Relaxed surfaces of AlNb2N3 (P63/mmc)

Miller indices refer to the conventional cell with roughly a = 2.9 Å, c = 16.0 Å. A slab's termination, or an adsorbate's site, needn't be the most stable one. Unless it was free, the lattice is the bulk crystal's, which may come from another functional.

A (10-10) slab (10 Al, 30 N and 20 Nb atoms), relaxed in r2SCAN:
60
Lattice="2.9343 0 0 0 15.9751 0 0 0 28.3328" pbc="T T F"
Nb 1.467 10.55 7.507
Nb 1.467 13.413 7.507
N 0 9.135 8.301
N 0 11.981 8.309
N 0 14.828 8.301
Al 1.467 8.073 9.2
Al 1.467 15.89 9.2
N 0 1.084 9.904
N 0 6.904 9.904
Nb 0 10.565 9.994
Nb 0 13.398 9.994
N 0 3.994 10.054
Nb 1.467 2.576 10.664
Nb 1.467 5.412 10.664
N 1.467 9.151 10.848
N 1.467 11.981 10.844
N 1.467 14.812 10.848
Al 0 0.016 11.628
Al 0 7.971 11.628
N 1.467 1.145 12.415
N 1.467 3.994 12.398
N 1.467 6.842 12.415
Nb 1.467 10.55 12.54
Nb 1.467 13.412 12.54
Nb 0 2.565 13.248
Nb 0 5.422 13.248
N 0 9.109 13.361
N 0 11.981 13.38
N 0 14.854 13.361
Al 1.467 0 14.166
Al 1.467 7.988 14.166
N 0 1.121 14.972
N 0 3.994 14.952
N 0 6.866 14.972
Nb 0 10.553 15.085
Nb 0 13.41 15.085
Nb 1.467 2.563 15.793
Nb 1.467 5.425 15.793
N 1.467 9.133 15.918
N 1.467 11.981 15.934
N 1.467 14.83 15.918
Al 0 8.004 16.704
Al 0 15.959 16.704
N 1.467 1.163 17.485
N 1.467 3.994 17.489
N 1.467 6.824 17.485
Nb 1.467 10.563 17.669
Nb 1.467 13.399 17.669
Nb 0 2.577 18.339
Nb 0 5.41 18.339
N 0 11.981 18.279
N 0 9.071 18.428
N 0 14.892 18.428
Al 1.467 0.086 19.133
Al 1.467 7.902 19.133
N 0 1.147 20.032
N 0 3.994 20.024
N 0 6.84 20.032
Nb 1.467 2.563 20.825
Nb 1.467 5.425 20.825

A (20-21) slab (18 Al, 54 N and 36 Nb atoms), relaxed in r2SCAN with the first 45 atoms held:
108
Lattice="2.9343 0 0 1.4671 32.0512 0 0 0 27.8843" pbc="T T F"
Nb 1.467 21 11.628
N 1.467 0.652 11.709
N 1.467 3.511 11.937
N 1.467 24.673 11.92
Al 2.934 15.522 12.042
N 1.467 27.533 12.148
N 1.467 6.371 12.164
N 1.467 30.392 12.375
Nb 1.467 10.044 12.456
Nb 2.934 2.014 12.667
Nb 1.467 12.903 12.684
Al 2.934 23.484 12.676
Nb 2.934 4.874 12.895
N 1.467 16.576 12.976
N 2.934 8.547 13.187
N 1.467 19.436 13.203
Al 2.934 31.447 13.309
N 2.934 11.406 13.414
N 1.467 22.295 13.431
N 2.934 14.266 13.642
Nb 1.467 25.968 13.723
Al 1.467 7.358 13.942
Nb 2.934 17.939 13.934
Nb 1.467 28.828 13.95
N 2.934 0.45 14.242
Nb 2.934 20.799 14.161
N 2.934 3.31 14.47
N 2.934 24.472 14.454
Al 1.467 15.32 14.575
N 2.934 6.169 14.697
N 2.934 27.331 14.681
N 2.934 30.191 14.908
Nb 2.934 9.842 14.989
Nb 1.467 1.813 15.201
Nb 2.934 12.702 15.217
Al 1.467 23.283 15.209
Nb 1.467 4.672 15.428
N 2.934 16.375 15.509
N 1.467 8.345 15.72
N 2.934 19.235 15.736
Al 1.467 31.245 15.842
N 1.467 11.205 15.948
N 2.934 22.094 15.964
N 1.467 14.064 16.175
Nb 2.934 25.767 16.256
Nb 1.467 10.42 7.467
Nb 1.467 13.315 7.696
N 2.934 8.946 8.151
N 2.934 11.806 8.357
Al 2.934 31.776 8.439
N 2.934 14.662 8.602
Nb 1.467 26.324 8.72
Nb 1.467 29.204 8.862
Al 1.467 7.816 8.996
N 2.934 0.798 9.196
N 2.934 24.849 9.404
N 2.934 3.692 9.6
N 2.934 6.599 9.635
Al 1.467 15.656 9.616
N 2.934 27.708 9.598
Nb 2.934 10.257 9.937
N 2.934 30.525 9.926
Nb 1.467 2.238 10.099
Nb 2.934 13.088 10.16
Al 1.467 23.714 10.247
Nb 1.467 5.063 10.308
N 2.934 16.75 10.436
N 1.467 8.777 10.687
Al 1.467 31.634 10.813
N 1.467 11.605 10.883
N 2.934 19.634 10.888
N 2.934 22.516 10.912
N 1.467 14.429 11.13
Nb 2.934 26.169 11.19
Al 2.934 7.548 11.424
Nb 1.467 18.171 11.354
Nb 2.934 29.008 11.412
Al 2.934 7.195 16.47
Nb 1.467 17.743 16.452
Nb 2.934 28.596 16.529
N 1.467 0.282 16.747
Nb 1.467 20.594 16.688
N 1.467 3.103 16.994
N 1.467 24.255 16.97
N 1.467 27.136 16.995
N 1.467 5.92 17.193
Al 2.934 15.089 17.265
N 1.467 30.014 17.444
Nb 1.467 9.67 17.6
Al 2.934 23.051 17.637
Nb 2.934 1.624 17.723
Nb 2.934 4.455 17.943
Nb 1.467 12.531 17.86
N 1.467 16.298 18.042
N 2.934 8.082 18.255
N 2.934 10.937 18.339
N 1.467 19.061 18.257
Al 2.934 31.11 18.27
N 2.934 13.683 18.529
N 1.467 21.922 18.478
Al 1.467 6.908 18.882
Nb 2.934 17.575 18.929
Nb 2.934 20.447 19.156
N 2.934 0.046 19.276
N 2.934 2.901 19.521
N 2.934 5.74 19.732
Nb 1.467 1.395 20.188
Nb 1.467 4.282 20.415

A (10-11) slab (10 Al, 30 N and 20 Nb atoms), relaxed in r2SCAN with the first 21 atoms held:
60
Lattice="2.9343 0 0 1.4671 16.176 0 0 0 27.3604" pbc="T T F"
N 1.467 14 11.412
N 1.467 5.846 11.83
Nb 2.934 1.463 11.991
Nb 2.934 4.296 12.442
Nb 1.467 9.485 12.409
Al 2.934 14.978 12.425
Nb 1.467 12.318 12.86
N 2.934 7.935 13.02
N 1.467 15.957 13.439
N 2.934 10.768 13.471
Al 1.467 6.691 13.68
N 2.934 2.614 13.889
N 2.934 13.601 13.922
N 2.934 5.446 14.34
Nb 1.467 1.064 14.501
Nb 2.934 9.085 14.919
Al 1.467 14.579 14.935
Nb 1.467 3.897 14.951
Nb 2.934 11.919 15.369
N 1.467 7.536 15.53
N 2.934 15.557 15.948
Nb 1.467 10.236 7.455
Al 2.934 15.693 7.595
Nb 1.467 13.1 7.813
N 2.934 8.718 8.026
N 2.934 0.526 8.429
N 2.934 11.55 8.429
Al 1.467 7.531 8.787
N 2.934 14.33 8.98
N 2.934 3.382 9.064
N 2.934 6.272 9.33
Nb 1.467 1.892 9.444
Nb 1.467 4.688 9.878
Nb 2.934 9.894 9.909
Al 1.467 15.366 9.952
Nb 2.934 12.702 10.343
N 1.467 8.363 10.546
N 1.467 0.201 10.917
N 1.467 11.171 10.956
Al 2.934 7.077 11.186
N 1.467 3.015 11.377
N 1.467 10.361 15.983
Al 2.934 6.329 16.184
N 1.467 2.21 16.385
N 1.467 13.179 16.411
N 1.467 5.003 16.807
Nb 2.934 0.665 16.991
Nb 2.934 3.483 17.439
Nb 1.467 8.708 17.506
Al 2.934 14.131 17.591
N 2.934 7.077 18.031
Nb 1.467 11.536 17.987
N 2.934 9.912 18.344
N 1.467 15.27 18.457
Al 1.467 5.862 18.565
N 2.934 12.634 18.741
N 2.934 1.829 18.894
N 2.934 4.638 19.328
Nb 1.467 0.293 19.443
Nb 1.467 3.141 19.889

A (10-12) slab (10 Al, 30 N and 20 Nb atoms), relaxed in r2SCAN:
60
Lattice="2.9343 0 0 0 16.7641 0 0 0 27.0127" pbc="T T F"
N 1.467 0.9 7.592
Nb 0 10.548 7.926
N 1.467 8.981 8.245
N 1.467 3.576 8.364
Nb 0 1.925 8.479
Al 1.467 16.082 8.587
Nb 0 13.335 8.699
Al 0 7.645 8.804
N 1.467 6.358 9.124
N 1.467 11.692 9.071
Nb 0 4.657 9.372
N 0 0.013 9.796
N 1.467 14.337 10.002
Nb 1.467 9.819 10.298
N 0 2.787 10.624
N 0 8.219 10.684
Nb 1.467 1.16 11.018
Al 1.467 6.814 11.08
Nb 1.467 12.527 11.134
Al 0 15.218 11.071
N 0 5.513 11.513
N 0 10.913 11.525
Nb 1.467 3.892 11.865
N 1.467 16.046 12.217
N 0 13.63 12.379
Nb 0 9.021 12.717
N 1.467 2.009 13.061
N 1.467 7.401 13.066
Nb 0 0.387 13.441
Al 0 6.071 13.506
Al 1.467 14.453 13.506
Nb 0 11.754 13.572
N 1.467 4.741 13.947
N 1.467 10.132 13.951
Nb 0 3.12 14.296
N 0 15.276 14.633
N 1.467 12.859 14.796
Nb 1.467 8.25 15.148
N 0 1.229 15.488
N 0 6.628 15.5
Al 1.467 5.328 15.933
Al 0 13.688 15.942
Nb 1.467 16.379 15.878
Nb 1.467 10.982 15.995
N 0 3.923 16.329
N 0 9.354 16.388
Nb 1.467 2.323 16.715
N 1.467 14.568 17.01
N 0 12.129 17.217
Nb 0 7.485 17.64
N 1.467 0.45 17.942
N 1.467 5.784 17.888
Al 0 4.496 18.209
Nb 0 15.571 18.313
Al 1.467 12.824 18.426
Nb 0 10.217 18.534
N 1.467 8.565 18.649
N 1.467 3.161 18.767
Nb 0 1.594 19.087
N 1.467 11.242 19.421
